Relaxed structures: WSe2 on HfNBr

In the stack, the two sheets are strained by up to about 3% to share a cell.

The stack (Br14Hf14N14Se18W9), relaxed in r2SCAN+rVV10:
69
Lattice="9.725 0 0 4.8625 8.4221 0 0 0 27.4179" pbc="T T F"
Br 2.084 0.402 7.042
Br 8.335 1.604 7.042
Br 4.862 2.807 7.043
Br 11.114 4.011 7.042
Br 7.642 5.214 7.042
Br 4.169 6.417 7.042
Br 10.42 7.62 7.042
Hf 0 0 8.997
Hf 6.252 1.204 8.996
Hf 2.779 2.406 8.996
Hf 9.031 3.609 8.996
Hf 5.557 4.813 8.996
Hf 11.809 6.016 8.996
Hf 8.335 7.219 8.996
N 4.168 0.801 9.407
N 10.42 2.005 9.408
N 6.947 3.209 9.407
N 3.472 4.412 9.407
N 9.725 5.615 9.407
N 6.251 6.818 9.408
N 12.503 8.022 9.408
N 0 0 11.122
N 6.252 1.205 11.12
N 2.78 2.407 11.12
N 9.03 3.61 11.121
N 5.556 4.812 11.12
N 11.809 6.015 11.12
N 8.335 7.219 11.12
Hf 4.168 0.802 11.531
Hf 10.42 2.005 11.533
Hf 6.946 3.209 11.532
Hf 3.473 4.411 11.532
Hf 9.725 5.615 11.53
Hf 6.251 6.817 11.532
Hf 12.503 8.021 11.532
Br 2.085 0.406 13.486
Br 8.337 1.604 13.49
Br 4.866 2.809 13.491
Br 11.111 4.004 13.484
Br 7.635 5.218 13.482
Br 4.168 6.414 13.489
Br 10.425 7.619 13.475
Se 3.549 2.04 17.055
Se 6.791 2.042 17.056
Se 10.037 2.042 17.055
Se 5.174 4.849 17.054
Se 8.42 4.847 17.063
Se 11.658 4.854 17.061
Se 6.793 7.653 17.059
Se 10.032 7.655 17.069
Se 13.274 7.659 17.057
W 0.309 0.17 18.748
W 1.931 2.978 18.748
W 5.171 2.977 18.748
W 8.415 2.976 18.749
W 3.554 5.786 18.749
W 6.794 5.782 18.75
W 3.549 0.171 18.751
W 6.793 0.172 18.751
W 10.036 5.784 18.755
Se 3.551 2.042 20.442
Se 6.793 2.043 20.441
Se 10.036 2.041 20.44
Se 5.173 4.848 20.441
Se 8.414 4.847 20.443
Se 11.657 4.849 20.442
Se 6.792 7.656 20.441
Se 10.034 7.656 20.443
Se 13.277 7.656 20.441
